Relaxed structures: Im-3m W(110) on F-43m BeS(110)

9 cells of W(110) on 4 of BeS(110), with [1-11] along [1-1-1]; the film is strained by +2.7% and +2.7% in the plane and −1.9% along its normal. The learned potential PET-MAD placed the film on the substrate, for up to three pairs of terminations. DFT then relaxed up to 6 Å on each side of the interface, with the rest of the substrate held and the rest of the film rigid, and the same atoms of each slab alone.

The interface (Be44S44W54), relaxed in r2SCAN+rVV10:
142
Lattice="6.8798 4.8647 0 -6.8798 4.8647 0 0 0 43.2" pbc="T T F"
S -1.723 3.59 6.515
S 1.717 3.59 6.515
S -1.723 8.455 6.515
S 1.717 8.455 6.515
Be -3.442 4.526 7.006
Be -0.002 4.526 7.006
Be 3.438 4.526 7.006
Be -0.002 9.39 7.006
S 0.002 1.22 8.323
Be -1.718 2.434 8.265
Be 1.722 2.434 8.265
S -3.438 6.085 8.323
S 0.002 6.085 8.323
S 3.441 6.085 8.323
Be -1.718 7.299 8.265
Be 1.722 7.299 8.265
S -1.72 3.641 10.021
S 1.72 3.641 10.021
S -1.72 8.506 10.021
S 1.72 8.506 10.021
Be -3.439 4.861 10.051
Be 0.001 4.861 10.051
Be 3.441 4.861 10.051
Be 0.001 9.726 10.051
S 0 1.216 11.745
Be -1.72 2.432 11.745
Be 1.72 2.432 11.745
S -3.44 6.081 11.745
S 0 6.081 11.745
S 3.44 6.081 11.745
Be -1.72 7.297 11.745
Be 1.72 7.297 11.745
Be 0 0 13.464
S -5.16 3.649 13.464
S -1.72 3.648 13.464
S 1.72 3.648 13.464
S 5.16 3.648 13.464
Be -3.44 4.865 13.464
Be 0 4.865 13.464
Be 3.44 4.865 13.464
S 0 1.216 15.184
Be -1.72 2.432 15.184
Be 1.72 2.432 15.184
S -3.44 6.081 15.184
S 0 6.081 15.184
S 3.44 6.081 15.184
Be -1.72 7.297 15.184
Be 1.72 7.297 15.184
Be 0 0 16.904
S -5.16 3.648 16.904
S -1.72 3.648 16.904
S 1.72 3.648 16.904
S 5.16 3.648 16.904
Be -3.44 4.865 16.904
Be 0 4.865 16.904
Be 3.44 4.865 16.904
S 0 1.216 18.624
Be -1.72 2.432 18.624
Be 1.72 2.432 18.624
S -3.44 6.081 18.624
S 0 6.081 18.624
S 3.44 6.081 18.624
Be -1.72 7.297 18.624
Be 1.72 7.297 18.624
S -1.711 3.633 20.318
S 1.69 3.67 20.315
Be 3.419 4.848 20.323
Be -3.432 4.869 20.338
Be -0.022 4.886 20.338
S -5.149 3.658 20.353
S 5.158 3.681 20.357
Be -6.856 4.863 20.373
Be -1.689 2.313 21.971
Be 1.671 2.483 22.012
S -3.481 6.145 22.002
S 3.425 6.069 22.014
S -0.035 6.159 22.03
Be 1.727 7.295 22.033
Be -1.762 7.32 22.055
S 0.064 1.153 22.159
S -1.801 3.618 23.487
S 1.587 3.83 23.715
Be -0.267 4.903 23.675
Be -3.189 5.098 23.78
Be 3.035 5.277 23.881
Be 0.737 0.587 24.113
S -1.803 8.038 24.083
S 1.823 8.197 24.055
W 0.024 8.162 25.757
W 1.543 2.624 25.855
W -1.453 3.802 25.89
W 3.967 4.328 25.942
W -4.498 4.944 25.878
W 0.903 5.336 25.857
W -2.233 6.44 25.858
W 3.115 6.987 25.86
W -0.721 1.127 25.961
W 0.082 3.256 28.04
W -2.991 4.323 28.033
W 2.359 4.863 28.043
W -6.063 5.394 28.035
W -0.672 5.958 28.002
W -3.747 7.02 28.03
W 1.604 7.564 27.999
W -1.466 8.639 28.04
W -2.232 1.626 28.068
W -0.695 1.083 30.223
W 1.601 2.697 30.215
W -1.452 3.794 30.219
W 3.893 4.319 30.228
W -4.512 4.858 30.218
W 0.835 5.412 30.216
W -2.218 6.486 30.208
W 3.127 7.024 30.216
W 0.078 8.1 30.219
W -2.221 1.62 32.411
W 0.072 3.242 32.411
W -2.985 4.323 32.411
W 2.365 4.864 32.411
W -6.043 5.404 32.411
W -0.692 5.945 32.411
W -3.75 7.026 32.411
W 1.601 7.566 32.411
W -1.457 8.647 32.411
W -0.691 1.078 34.602
W 1.603 2.699 34.602
W -1.455 3.78 34.602
W 3.896 4.321 34.602
W -4.513 4.861 34.602
W 0.838 5.402 34.602
W -2.219 6.483 34.602
W 3.132 7.023 34.602
W 0.074 8.104 34.602
W -2.217 1.614 36.701
W 0.077 3.235 36.701
W -2.981 4.316 36.701
W 2.37 4.857 36.701
W -6.039 5.397 36.701
W -0.688 5.938 36.701
W -3.745 7.019 36.701
W 1.606 7.559 36.701
W -1.452 8.641 36.701

The strained slab of Im-3m W(110) alone (W54), relaxed in r2SCAN+rVV10:
54
Lattice="6.8798 4.8647 0 -6.8798 4.8647 0 0 0 24" pbc="T T F"
W -0.706 1.121 6.611
W 1.587 2.742 6.61
W -1.47 3.823 6.61
W 3.88 4.364 6.611
W -4.528 4.905 6.61
W 0.822 5.444 6.611
W -2.235 6.526 6.61
W 3.116 7.067 6.611
W 0.059 8.148 6.611
W -2.236 1.66 8.705
W 0.058 3.282 8.705
W -3 4.363 8.705
W 2.351 4.904 8.705
W -6.058 5.444 8.705
W -0.707 5.984 8.705
W -3.765 7.065 8.705
W 1.586 7.606 8.705
W -1.471 8.687 8.705
W -0.707 1.12 10.905
W 1.586 2.741 10.905
W -1.472 3.823 10.905
W 3.879 4.363 10.905
W -4.529 4.903 10.905
W 0.821 5.444 10.905
W -2.236 6.525 10.905
W 3.115 7.066 10.905
W 0.057 8.147 10.905
W 0.821 0.58 13.097
W -2.236 1.661 13.097
W 3.115 2.202 13.097
W 0.057 3.283 13.097
W 5.408 3.823 13.097
W -3.001 4.364 13.097
W 2.35 4.904 13.097
W -0.708 5.985 13.097
W 1.586 7.607 13.097
W -0.706 1.118 15.289
W 1.587 2.74 15.289
W -1.47 3.821 15.289
W 3.881 4.361 15.289
W -4.528 4.902 15.289
W 0.823 5.442 15.289
W -2.235 6.523 15.289
W 3.116 7.064 15.289
W 0.059 8.145 15.289
W -2.232 1.654 17.387
W 0.061 3.276 17.387
W -2.996 4.357 17.387
W 2.355 4.897 17.387
W -6.054 5.438 17.387
W -0.703 5.979 17.387
W -3.761 7.06 17.387
W 1.59 7.6 17.387
W -1.468 8.681 17.387
